Relaxed point defects in Ge5Te6 (R-3m)

Each is one defect in a periodic cell, named by the atoms that it adds and removes. Nearby atoms may have rearranged, and its site needn't be the most stable one. Unless it was free, the lattice is the bulk crystal's, which may come from another functional.

One Ge vacancy (Ge34Te42), relaxed in r2SCAN+rVV10:
76
Lattice="8.143 7.052 0 -10.1787 3.526 0 -24.4289 4.7013 20.6978" pbc="T T T"
Ge -6.158 3.531 0.004
Ge -2.016 3.474 0.004
Ge -4.037 7.099 0.007
Te -4.062 2.342 1.698
Te 0.004 2.29 1.672
Te -6.117 5.876 1.696
Te -2.028 5.889 1.7
Te 2.034 5.879 1.699
Te -4.014 9.437 1.672
Te -0.045 9.431 1.672
Ge 0.025 4.57 3.453
Ge -6.006 8.326 3.455
Ge 1.903 8.27 3.463
Ge -12.247 4.715 3.613
Ge -8.124 4.737 3.614
Ge -4.074 4.709 3.593
Ge -2.032 8.204 3.61
Te -6.108 3.525 5.145
Te 0.005 7.018 5.115
Te -12.206 7.056 5.146
Te -8.11 7.076 5.116
Te -4.072 7.06 5.147
Te -6.13 10.594 5.117
Te -10.177 3.529 5.153
Ge -8.159 2.342 7.266
Ge -14.243 5.894 7.291
Ge -10.152 5.902 7.268
Ge -6.119 5.882 7.29
Ge -12.224 9.429 7.293
Ge -8.148 9.423 7.299
Ge -4.095 9.438 7.273
Te -16.289 4.715 8.763
Te -12.201 4.725 8.758
Te -8.141 4.693 8.762
Te -14.251 8.24 8.77
Te -10.177 8.241 8.767
Te -6.111 8.238 8.765
Te -12.233 11.77 8.761
Te -14.232 3.509 11.937
Te -20.353 7.041 11.933
Te -16.288 7.039 11.931
Te -12.214 7.04 11.927
Te -18.324 10.587 11.936
Te -14.264 10.555 11.939
Te -10.175 10.564 11.935
Ge -22.37 5.841 13.425
Ge -18.317 5.857 13.399
Ge -14.241 5.85 13.404
Ge -20.345 9.398 13.408
Ge -16.313 9.378 13.43
Ge -12.222 9.385 13.407
Ge -18.305 12.938 13.432
Te -16.288 11.751 15.545
Te -20.334 4.685 15.581
Te -22.393 8.219 15.551
Te -18.354 8.204 15.582
Te -14.259 8.224 15.551
Te -26.47 8.261 15.583
Te -20.357 11.755 15.553
Ge -24.433 7.075 17.088
Ge -18.341 10.542 17.084
Ge -22.391 10.571 17.104
Ge -14.217 10.564 17.085
Ge -28.367 7.009 17.235
Ge -20.459 6.953 17.243
Ge -26.49 10.709 17.245
Te -26.42 5.849 19.026
Te -22.451 5.843 19.026
Te -28.498 9.4 18.999
Te -24.437 9.391 18.998
Te -20.348 9.404 19.001
Te -22.403 12.938 19
Te -26.469 12.989 19.026
Ge -22.428 8.181 20.691
Ge -20.307 11.748 20.693
Ge -24.449 11.806 20.694
